Relaxed structures: C2/c Li3TaO4(001) on F-43m InP(110)

2 cells of Li3TaO4(001) on 3 of InP(110), with [1-10] along [001]; the film is strained by +4.5% and −1.4% in the plane and −1.1% along its normal. The learned potential PET-MAD placed the film on the substrate, for up to three pairs of terminations. DFT then relaxed up to 6 Å on each side of the interface, with the rest of the substrate held and the rest of the film rigid, and the same atoms of each slab alone.

The interface (33 In, 60 Li, 80 O, 33 P and 20 Ta atoms), relaxed in r2SCAN+rVV10:
226
Lattice="0 5.886 0 -12.4861 0 0 0 0 56" pbc="T T F"
P -10.407 4.235 6.678
P -6.245 4.235 6.678
P -2.083 4.235 6.678
In -8.327 5.468 7.339
In -4.165 5.468 7.339
In -0.003 5.468 7.339
In -10.403 2.93 8.898
In -6.24 2.93 8.898
In -2.079 2.93 8.898
P -12.484 1.466 8.998
P -8.322 1.466 8.998
P -4.16 1.466 8.998
P -10.404 4.383 11.032
P -6.242 4.383 11.032
P -2.08 4.383 11.032
In -12.484 5.865 11.092
In -8.322 5.865 11.092
In -4.16 5.865 11.092
P -8.324 1.472 13.138
P -4.162 1.472 13.138
P 0 1.472 13.138
In -10.405 2.943 13.138
In -6.243 2.943 13.138
In -2.081 2.943 13.138
In -8.324 0 15.219
In -4.162 0 15.219
In 0 0 15.219
P -10.405 4.415 15.219
P -6.243 4.415 15.219
P -2.081 4.415 15.219
P -8.324 1.472 17.3
P -4.162 1.472 17.3
P 0 1.472 17.3
In -10.405 2.943 17.3
In -6.243 2.943 17.3
In -2.081 2.943 17.3
In -8.324 0 19.381
In -4.162 0 19.381
In 0 0 19.381
P -10.405 4.415 19.381
P -6.243 4.415 19.381
P -2.081 4.415 19.381
P -8.324 1.472 21.462
P -4.162 1.472 21.462
P 0 1.472 21.462
In -10.405 2.943 21.462
In -6.243 2.943 21.462
In -2.081 2.943 21.462
P -10.394 4.431 23.511
In -4.17 5.87 23.524
In -0.01 5.859 23.503
In -8.308 0.013 23.558
P -6.247 4.393 23.559
P -2.089 4.391 23.564
P -12.448 1.486 25.559
P -4.167 1.501 25.601
In -10.379 2.974 25.59
P -8.35 1.464 25.66
In -6.288 2.936 25.676
In -2.046 2.898 25.655
In -12.404 5.567 27.288
In -4.16 5.566 27.328
In -8.434 5.69 27.596
P -10.434 4.176 27.78
P -6.278 4.342 27.757
P -2.034 4.323 27.773
O -8.331 0.006 29.705
O -12.432 0.003 30.246
Li -11.34 1.613 30.342
Li -10.98 4.408 30.288
O -0.036 3.117 30.359
Ta -1.338 4.575 30.448
O -2.776 5.869 30.381
Li -7.288 1.546 30.501
Li -1.46 1.569 30.513
O -8.753 3.135 30.491
Ta -7.147 4.541 30.523
Li -4.515 1.493 30.581
O -5.94 3.071 30.586
O -2.82 3.073 30.649
Li -4.329 4.551 30.578
O -5.813 5.865 30.686
O -10.546 1.604 32.241
Ta -9.265 2.998 32.331
Li -11.878 0.058 32.443
Li -12.24 3.061 32.382
O -10.546 4.421 32.384
O -7.673 4.52 32.379
O -1.388 4.462 32.385
Li -5.847 2.978 32.525
Li -9.147 0.063 32.587
Li -5.525 0.083 32.58
Li -2.862 0.084 32.571
O -7.67 1.616 32.558
O -4.277 1.62 32.606
O -1.391 1.634 32.598
Ta -3.025 3.021 32.593
O -4.265 4.433 32.687
O -8.977 2.959 34.345
Li -7.487 4.51 34.401
O -12.246 0.142 34.46
O -6.079 0.174 34.493
Ta -1.028 1.546 34.534
Ta -7.36 1.575 34.506
O -2.591 2.981 34.5
Li -10.884 4.466 34.489
Li -1.159 4.496 34.478
O -8.971 0.18 34.602
O -2.666 0.186 34.623
Li -4.45 1.499 34.643
Li -10.63 1.581 34.614
O -12.247 2.957 34.553
O -6.1 2.985 34.567
Li -4.784 4.511 34.574
O -7.633 1.481 36.482
O -1.39 1.481 36.482
Li -9.061 2.99 36.455
Li -2.818 2.99 36.455
O -10.525 4.557 36.484
O -4.282 4.557 36.484
Li -12.171 0.003 36.648
Li -5.928 0.003 36.648
O -10.506 1.46 36.632
O -4.263 1.46 36.632
Li -12.196 3.292 36.558
Li -5.953 3.292 36.558
O -7.619 4.556 36.63
O -1.375 4.556 36.63
Ta -9.067 5.758 36.558
Ta -2.824 5.758 36.558
O -9.181 0.182 38.52
O -2.937 0.182 38.52
Li -7.515 1.638 38.502
Li -1.272 1.638 38.502
O -12.063 2.974 38.523
O -5.82 2.974 38.523
Ta -10.616 1.772 38.595
Ta -4.373 1.772 38.595
Li -7.487 4.233 38.595
Li -1.243 4.233 38.595
O -12.051 0.162 38.671
O -5.808 0.162 38.671
O -9.156 2.972 38.669
O -2.913 2.972 38.669
Li -10.621 4.541 38.696
Li -4.378 4.541 38.696
Li -9.049 0.088 40.533
Li -2.806 0.088 40.533
O -10.741 1.461 40.544
O -4.497 1.461 40.544
Ta -12.381 0.088 40.63
Ta -6.138 0.088 40.63
Li -8.736 3.026 40.621
Li -2.493 3.026 40.621
O -7.396 4.556 40.585
O -1.153 4.556 40.585
O -7.402 1.485 40.673
O -1.159 1.485 40.673
Li -12.256 3.038 40.716
Li -6.013 3.038 40.716
O -10.756 4.576 40.716
O -4.513 4.576 40.716
O -12.043 0.014 42.575
O -5.8 0.014 42.575
Li -10.541 1.548 42.576
Li -4.298 1.548 42.576
O -9.159 3.101 42.617
O -2.916 3.101 42.617
O -9.163 0.029 42.706
O -2.92 0.029 42.706
Li -7.82 1.562 42.67
Li -1.577 1.562 42.67
O -12.063 3.129 42.746
O -5.82 3.129 42.746
Ta -10.423 4.5 42.66
Ta -4.18 4.5 42.66
Li -7.514 4.496 42.757
Li -1.271 4.496 42.757
Li -12.157 0.036 44.599
Li -5.914 0.036 44.599
O -7.421 1.607 44.602
O -1.178 1.607 44.602
O -10.726 4.411 44.619
O -4.483 4.411 44.619
Li -9.03 0.34 44.725
Li -2.787 0.34 44.725
Ta -12.22 2.822 44.684
Ta -5.977 2.822 44.684
O -10.757 1.617 44.793
O -4.514 1.617 44.793
Li -9.112 2.969 44.786
Li -2.869 2.969 44.786
O -7.323 4.404 44.803
O -1.08 4.404 44.803
Li -10.401 4.752 46.52
Li -4.158 4.752 46.52
O -8.787 0.033 46.679
O -2.544 0.033 46.679
Li -7.665 1.614 46.654
Li -1.421 1.614 46.654
O -12.376 2.994 46.664
O -6.133 2.994 46.664
Li -10.91 1.482 46.807
Li -4.667 1.482 46.807
Ta -7.348 4.701 46.846
Ta -1.105 4.701 46.846
O -9.023 3.141 46.856
O -2.78 3.141 46.856
O -12.113 5.845 46.883
O -5.869 5.845 46.883
Ta -9.32 2.94 48.745
Ta -3.076 2.94 48.745
O -7.452 4.366 48.716
O -1.208 4.366 48.716
O -10.783 1.778 48.764
O -4.54 1.778 48.764
Li -6.3 2.723 48.93
Li -0.057 2.723 48.93
Li -11.448 5.828 48.87
Li -5.205 5.828 48.87
O -7.968 1.781 49.341
O -1.724 1.781 49.341
O -10.105 4.544 49.334
O -3.862 4.544 49.334
Li -8.646 5.853 49.273
Li -2.403 5.853 49.273

The strained slab of C2/c Li3TaO4(001) alone (60 Li, 80 O and 20 Ta atoms), relaxed in r2SCAN+rVV10:
160
Lattice="0 5.886 0 -12.4861 0 0 0 0 33.6" pbc="T T F"
O -8.636 5.762 7.121
O -2.393 5.762 7.122
O -6.27 3.033 7.311
O -0.027 3.033 7.315
Li -7.709 1.625 7.391
Li -1.465 1.624 7.394
Li -10.312 4.772 7.437
Li -4.069 4.773 7.436
Li -11.208 1.653 7.513
Li -4.966 1.654 7.513
O -8.971 3.144 7.702
O -2.728 3.144 7.703
Ta -7.263 4.612 7.698
Ta -1.021 4.612 7.699
O -12.074 5.823 7.654
O -5.831 5.823 7.654
Li -11.762 0.069 9.631
Li -5.52 0.07 9.631
O -10.579 1.641 9.562
O -4.336 1.641 9.562
Li -12.187 2.984 9.613
Ta -9.28 2.994 9.587
Li -5.943 2.987 9.616
Ta -3.037 2.995 9.587
O -7.552 4.452 9.565
O -1.31 4.453 9.566
O -7.668 1.619 9.711
O -1.426 1.62 9.711
O -10.467 4.464 9.705
O -4.225 4.464 9.705
Li -9.087 0.068 9.782
Li -2.844 0.068 9.783
O -12.281 0.163 11.62
O -6.038 0.163 11.62
O -8.909 2.958 11.565
O -2.666 2.958 11.566
Li -7.426 4.495 11.6
Li -1.183 4.495 11.6
Ta -7.318 1.562 11.66
Ta -1.075 1.562 11.66
O -12.288 2.967 11.696
O -6.045 2.967 11.696
Li -10.934 4.5 11.665
Li -4.691 4.501 11.666
O -8.937 0.178 11.751
O -2.695 0.178 11.751
Li -10.665 1.563 11.77
Li -4.422 1.564 11.77
O -7.632 1.481 13.619
O -1.389 1.481 13.619
Li -9.06 2.99 13.593
Li -2.817 2.99 13.593
O -10.524 4.557 13.622
O -4.281 4.557 13.622
Li -12.195 3.292 13.695
Li -5.952 3.292 13.695
Ta -9.066 5.758 13.696
Ta -2.823 5.758 13.696
Li -12.17 0.002 13.786
Li -5.926 0.002 13.786
O -10.505 1.46 13.77
O -4.262 1.46 13.77
O -7.618 4.556 13.768
O -1.375 4.556 13.768
Li -7.514 1.638 15.64
Li -1.271 1.638 15.64
O -9.18 0.182 15.657
O -2.936 0.182 15.657
Ta -10.615 1.772 15.732
Ta -4.372 1.772 15.732
O -12.062 2.974 15.661
O -5.819 2.974 15.661
Li -7.485 4.233 15.732
Li -1.242 4.233 15.732
O -12.05 0.161 15.809
O -5.807 0.161 15.809
O -9.155 2.972 15.806
O -2.912 2.972 15.806
Li -10.62 4.541 15.833
Li -4.377 4.541 15.833
Li -9.048 0.088 17.671
Li -2.805 0.088 17.671
O -10.739 1.46 17.681
O -4.496 1.46 17.681
O -7.395 4.556 17.723
O -1.152 4.556 17.723
Ta -12.38 0.087 17.767
Ta -6.137 0.087 17.767
O -7.401 1.485 17.811
O -1.158 1.485 17.811
Li -8.735 3.026 17.759
Li -2.492 3.026 17.759
Li -12.255 3.038 17.854
Li -6.012 3.038 17.854
O -10.755 4.576 17.854
O -4.512 4.576 17.854
O -12.042 0.014 19.712
O -5.799 0.014 19.712
Li -10.54 1.548 19.713
Li -4.297 1.548 19.713
O -9.162 0.029 19.843
O -2.919 0.029 19.843
Li -7.819 1.562 19.807
Li -1.576 1.562 19.807
O -9.158 3.101 19.755
O -2.915 3.101 19.755
Ta -10.422 4.499 19.797
Ta -4.179 4.499 19.797
O -12.062 3.129 19.884
O -5.819 3.129 19.884
Li -7.513 4.495 19.895
Li -1.27 4.495 19.895
Li -12.156 0.036 21.736
Li -5.913 0.036 21.736
O -7.42 1.607 21.739
O -1.177 1.607 21.739
Ta -12.219 2.822 21.822
Ta -5.976 2.822 21.822
O -10.725 4.411 21.757
O -4.482 4.411 21.757
Li -9.029 0.34 21.863
Li -2.786 0.34 21.863
O -10.756 1.617 21.931
O -4.513 1.617 21.931
Li -9.111 2.969 21.923
Li -2.868 2.969 21.923
O -7.322 4.404 21.941
O -1.079 4.404 21.941
Li -10.4 4.752 23.657
Li -4.157 4.752 23.657
O -8.787 0.033 23.817
O -2.543 0.033 23.817
Li -7.664 1.614 23.792
Li -1.421 1.614 23.792
O -12.375 2.993 23.802
O -6.132 2.993 23.802
Li -10.909 1.482 23.945
Li -4.666 1.482 23.945
O -9.022 3.141 23.993
O -2.779 3.141 23.993
Ta -7.347 4.701 23.983
Ta -1.104 4.701 23.983
O -12.111 5.845 24.021
O -5.868 5.845 24.021
O -10.781 1.778 25.901
O -4.538 1.778 25.901
Ta -9.319 2.94 25.883
Ta -3.075 2.94 25.883
O -7.45 4.366 25.854
O -1.208 4.366 25.854
Li -11.447 5.828 26.008
Li -5.204 5.828 26.008
Li -6.299 2.723 26.068
Li -0.056 2.723 26.068
Li -8.645 5.853 26.411
Li -2.402 5.853 26.411
O -7.967 1.781 26.479
O -1.723 1.781 26.479
O -10.104 4.544 26.471
O -3.861 4.544 26.471

The interface (33 In, 60 Li, 80 O, 33 P and 20 Ta atoms), relaxed in r2SCAN+rVV10:
226
Lattice="0 5.886 0 -12.4861 0 0 0 0 56" pbc="T T F"
P -10.407 4.235 6.857
P -6.245 4.235 6.857
P -2.083 4.235 6.857
In -8.327 5.468 7.518
In -4.165 5.468 7.518
In -0.003 5.468 7.518
In -10.403 2.93 9.077
In -6.24 2.93 9.077
In -2.079 2.93 9.077
P -12.484 1.466 9.177
P -8.322 1.466 9.177
P -4.16 1.466 9.177
P -10.404 4.383 11.211
P -6.242 4.383 11.211
P -2.08 4.383 11.211
In -12.484 5.865 11.271
In -8.322 5.865 11.271
In -4.16 5.865 11.271
P -8.324 1.472 13.317
P -4.162 1.472 13.317
P 0 1.472 13.317
In -10.405 2.943 13.317
In -6.243 2.943 13.317
In -2.081 2.943 13.317
In -8.324 0 15.398
In -4.162 0 15.398
In 0 0 15.398
P -10.405 4.415 15.398
P -6.243 4.415 15.398
P -2.081 4.415 15.398
P -8.324 1.472 17.479
P -4.162 1.472 17.479
P 0 1.472 17.479
In -10.405 2.943 17.479
In -6.243 2.943 17.479
In -2.081 2.943 17.479
In -8.324 0 19.56
In -4.162 0 19.56
In 0 0 19.56
P -10.405 4.415 19.56
P -6.243 4.415 19.56
P -2.081 4.415 19.56
P -8.324 1.472 21.641
P -4.162 1.472 21.641
P 0 1.472 21.641
In -10.405 2.943 21.641
In -6.243 2.943 21.641
In -2.081 2.943 21.641
In -0.005 5.822 23.64
In -8.271 0.015 23.737
P -10.372 4.441 23.675
P -2.114 4.406 23.722
In -4.2 0.016 23.768
P -6.232 4.366 23.771
P -12.459 1.475 25.663
In -2.103 2.828 25.726
In -10.392 2.957 25.726
P -8.321 1.519 25.809
P -4.186 1.432 25.934
In -6.231 2.99 25.966
In -12.408 5.511 27.311
In -8.493 5.725 27.689
P -1.966 4.199 27.847
P -10.453 4.158 27.926
In -4.005 5.644 27.912
P -6.28 4.482 27.997
O -8.591 0.143 29.816
O -3.081 0.06 30.042
O -0.254 0.178 30.412
Li -11.541 1.75 30.446
Li -1.747 1.694 30.351
Li -7.589 1.681 30.522
O -0.258 3.271 30.478
Li -11.07 4.531 30.483
Ta -1.554 4.675 30.476
O -9.087 3.35 30.638
Ta -7.417 4.68 30.642
Li -4.896 1.698 30.672
O -6.26 3.169 30.746
O -3.101 3.213 30.713
O -6.104 0.123 30.828
Li -4.62 4.659 30.764
O -10.817 1.765 32.35
O -1.714 4.628 32.437
Li -0.04 0.416 32.538
Ta -9.376 2.976 32.494
Li -0.039 3.107 32.505
O -7.915 4.653 32.533
O -4.527 1.717 32.646
Ta -3.108 2.939 32.648
O -10.802 4.586 32.638
Li -9.312 0.205 32.749
Li -6.2 0.476 32.686
O -7.938 1.76 32.693
O -1.64 1.753 32.685
Li -6.221 3.015 32.658
O -4.497 4.56 32.743
Li -3.104 0.18 32.78
O -9.495 3.278 34.502
Li -7.777 4.625 34.548
O -12.347 0.169 34.571
O -6.118 0.164 34.632
Li -7.515 1.708 34.64
Li -1.184 1.691 34.638
O -3.193 3.287 34.597
Ta -11.086 4.635 34.627
Li -1.515 4.637 34.587
O -9.486 0.174 34.731
O -3.231 0.161 34.747
Li -10.97 1.703 34.736
O -12.375 3.248 34.67
O -6.132 3.233 34.697
Ta -4.86 4.638 34.667
Li -4.735 1.687 34.757
O -7.881 1.634 36.634
O -1.638 1.634 36.634
Li -9.263 3.187 36.593
Li -3.02 3.187 36.593
O -10.765 4.721 36.592
O -4.522 4.721 36.592
Ta -9.145 0.235 36.677
Ta -2.902 0.235 36.677
Li -6.542 3.173 36.687
Li -0.299 3.173 36.687
O -7.885 4.706 36.722
O -1.642 4.706 36.722
Li -12.479 0.239 36.774
Li -6.236 0.239 36.774
O -10.785 1.606 36.763
O -4.542 1.606 36.763
O -9.474 0.309 38.637
O -3.231 0.309 38.637
O -12.366 3.118 38.639
O -6.123 3.118 38.639
Li -10.902 4.685 38.61
Li -4.659 4.685 38.61
Ta -10.908 1.917 38.713
Ta -4.665 1.917 38.713
Li -7.794 4.383 38.712
Li -1.551 4.383 38.712
O -12.347 0.33 38.787
O -6.104 0.33 38.787
Li -7.768 1.787 38.803
Li -1.525 1.787 38.803
O -9.46 3.119 38.785
O -3.216 3.119 38.785
Ta -12.457 0.018 40.749
Ta -6.214 0.018 40.749
Li -9.356 0.152 40.657
Li -3.113 0.152 40.657
O -11.021 1.607 40.674
O -4.778 1.607 40.674
Li -9.327 3.442 40.749
Li -3.084 3.442 40.749
O -7.661 4.702 40.678
O -1.418 4.702 40.678
O -7.649 1.628 40.826
O -1.406 1.628 40.826
O -10.997 4.703 40.823
O -4.754 4.703 40.823
Li -12.462 3.135 40.851
Li -6.219 3.135 40.851
O -6.338 0.329 42.699
O -0.095 0.329 42.699
Li -10.89 1.701 42.688
Li -4.647 1.701 42.688
O -9.237 3.119 42.74
O -2.994 3.119 42.74
O -9.243 0.305 42.828
O -3 0.305 42.828
Ta -7.979 1.702 42.784
Ta -1.736 1.702 42.784
Li -10.577 4.65 42.776
Li -4.334 4.65 42.776
O -6.354 3.099 42.871
O -0.111 3.099 42.871
Li -7.854 4.637 42.871
Li -1.611 4.637 42.871
Li -12.395 0.246 44.7
Li -6.152 0.246 44.7
O -7.637 1.77 44.722
O -1.394 1.77 44.722
Li -9.682 0.238 44.827
Li -3.439 0.238 44.827
Ta -12.265 3.192 44.813
Ta -6.022 3.192 44.813
O -10.993 4.586 44.753
O -4.75 4.586 44.753
O -11.02 1.765 44.858
O -4.777 1.765 44.858
Li -9.367 3.211 44.864
Li -3.124 3.211 44.864
O -7.647 4.541 44.893
O -1.404 4.541 44.893
Li -7.758 1.755 46.715
Li -1.515 1.755 46.715
O -9.257 0.138 46.759
O -3.014 0.138 46.759
Li -10.985 1.412 46.841
Li -4.742 1.412 46.841
O -6.332 3.276 46.775
O -0.089 3.276 46.775
O -6.346 0.227 46.941
O -0.103 0.227 46.941
O -9.22 3.183 46.862
O -2.977 3.183 46.862
Ta -7.759 4.881 46.866
Ta -1.516 4.881 46.866
Li -10.921 4.764 46.992
Li -4.678 4.764 46.992
Ta -9.438 2.961 48.735
Ta -3.195 2.961 48.735
O -10.805 1.666 48.803
O -4.562 1.666 48.803
O -7.889 4.545 48.758
O -1.646 4.545 48.758
Li -6.344 0.67 48.941
Li -0.101 0.67 48.941
Li -12.457 3.291 48.889
Li -6.214 3.291 48.889
Li -9.477 0.102 49.002
Li -3.234 0.102 49.002
O -10.63 4.406 49.1
O -4.387 4.406 49.1
O -7.943 1.852 49.179
O -1.7 1.852 49.179

The strained slab of C2/c Li3TaO4(001) alone (60 Li, 80 O and 20 Ta atoms), relaxed in r2SCAN+rVV10:
160
Lattice="0 5.886 0 -12.4861 0 0 0 0 33.6" pbc="T T F"
O -8.861 0.017 7.192
O -2.62 0.013 7.188
Li -8.16 1.824 7.296
Li -1.926 1.824 7.283
O -6.705 3.143 7.295
O -0.47 3.14 7.28
Li -10.531 4.971 7.606
Li -4.292 4.966 7.608
Li -11.614 1.837 7.66
Li -5.36 1.838 7.663
O -12.309 0.014 7.804
O -6.065 0.018 7.808
Ta -7.534 4.747 7.832
Ta -1.292 4.744 7.826
O -9.365 3.332 7.855
O -3.127 3.327 7.855
O -10.957 1.826 9.67
O -4.709 1.822 9.676
Ta -9.476 2.965 9.722
Ta -3.229 2.963 9.723
O -7.824 4.546 9.717
O -1.579 4.543 9.713
Li -12.125 0.288 9.75
Li -5.872 0.285 9.751
O -8.035 1.756 9.883
O -1.788 1.754 9.885
Li -6.433 2.922 9.913
Li -0.189 2.925 9.919
O -10.707 4.682 9.927
O -4.462 4.68 9.927
Li -9.176 0.162 10.038
Li -2.932 0.161 10.038
O -9.512 3.265 11.746
O -3.267 3.265 11.747
O -12.337 0.163 11.809
O -6.093 0.162 11.808
Li -7.527 1.623 11.827
Li -1.284 1.624 11.829
Li -7.754 4.566 11.798
Li -1.512 4.566 11.8
O -12.39 3.24 11.898
O -6.146 3.239 11.897
Ta -11.087 4.623 11.879
Ta -4.843 4.621 11.879
O -9.457 0.169 11.968
O -3.213 0.168 11.968
Li -10.995 1.699 11.98
Li -4.752 1.697 11.977
Li -9.258 3.181 13.816
Li -3.015 3.181 13.816
O -10.76 4.715 13.815
O -4.517 4.715 13.815
Ta -9.14 0.23 13.901
Ta -2.897 0.23 13.901
O -7.875 1.628 13.858
O -1.632 1.628 13.858
Li -6.537 3.167 13.91
Li -0.294 3.167 13.91
O -7.88 4.7 13.946
O -1.637 4.7 13.946
Li -12.474 0.233 13.998
Li -6.231 0.233 13.998
O -10.78 1.6 13.987
O -4.537 1.6 13.987
Li -10.897 4.679 15.834
Li -4.654 4.679 15.834
O -9.469 0.303 15.86
O -3.226 0.303 15.86
Ta -10.902 1.911 15.936
Ta -4.659 1.911 15.936
O -12.361 3.113 15.863
O -6.118 3.113 15.863
Li -7.789 4.378 15.936
Li -1.546 4.378 15.936
O -12.342 0.324 16.01
O -6.099 0.324 16.01
Li -7.763 1.781 16.026
Li -1.52 1.781 16.026
O -9.454 3.113 16.009
O -3.211 3.113 16.009
Li -9.351 0.146 17.881
Li -3.107 0.146 17.881
O -11.016 1.601 17.898
O -4.773 1.601 17.898
O -7.656 4.696 17.902
O -1.413 4.696 17.902
Ta -12.451 0.012 17.973
Ta -6.208 0.012 17.973
O -7.644 1.622 18.05
O -1.401 1.622 18.05
Li -9.322 3.437 17.973
Li -3.079 3.437 17.973
O -10.992 4.697 18.047
O -4.749 4.697 18.047
Li -12.456 3.129 18.074
Li -6.213 3.129 18.074
O -6.333 0.323 19.922
O -0.09 0.323 19.922
Li -10.885 1.696 19.912
Li -4.642 1.696 19.912
Ta -7.973 1.696 20.008
Ta -1.73 1.696 20.008
O -9.231 3.114 19.964
O -2.988 3.114 19.964
Li -10.572 4.644 20
Li -4.329 4.644 20
O -9.238 0.299 20.052
O -2.995 0.299 20.052
O -6.348 3.094 20.094
O -0.105 3.094 20.094
Li -7.848 4.631 20.095
Li -1.605 4.631 20.095
Li -12.389 0.24 21.924
Li -6.146 0.24 21.924
O -7.632 1.764 21.945
O -1.389 1.764 21.945
Ta -12.26 3.186 22.036
Ta -6.016 3.186 22.036
O -10.988 4.58 21.977
O -4.745 4.58 21.977
Li -9.677 0.233 22.051
Li -3.434 0.233 22.051
O -11.015 1.759 22.081
O -4.772 1.759 22.081
Li -9.362 3.205 22.087
Li -3.119 3.205 22.087
O -7.642 4.535 22.117
O -1.399 4.535 22.117
Li -7.753 1.75 23.939
Li -1.51 1.75 23.939
O -9.252 0.132 23.982
O -3.009 0.132 23.982
O -6.327 3.27 23.999
O -0.084 3.27 23.999
Li -10.979 1.407 24.065
Li -4.736 1.407 24.065
O -9.215 3.177 24.086
O -2.972 3.177 24.086
Ta -7.754 4.876 24.09
Ta -1.511 4.876 24.09
O -6.341 0.221 24.165
O -0.098 0.221 24.165
Li -10.916 4.758 24.215
Li -4.673 4.758 24.215
O -10.8 1.66 26.026
O -4.557 1.66 26.026
Ta -9.433 2.955 25.958
Ta -3.19 2.955 25.958
O -7.884 4.539 25.982
O -1.641 4.539 25.982
Li -12.452 3.285 26.113
Li -6.209 3.285 26.113
Li -9.472 0.096 26.226
Li -3.229 0.096 26.226
Li -6.339 0.665 26.165
Li -0.096 0.665 26.165
O -10.624 4.4 26.323
O -4.381 4.4 26.323
O -7.938 1.846 26.403
O -1.695 1.846 26.403
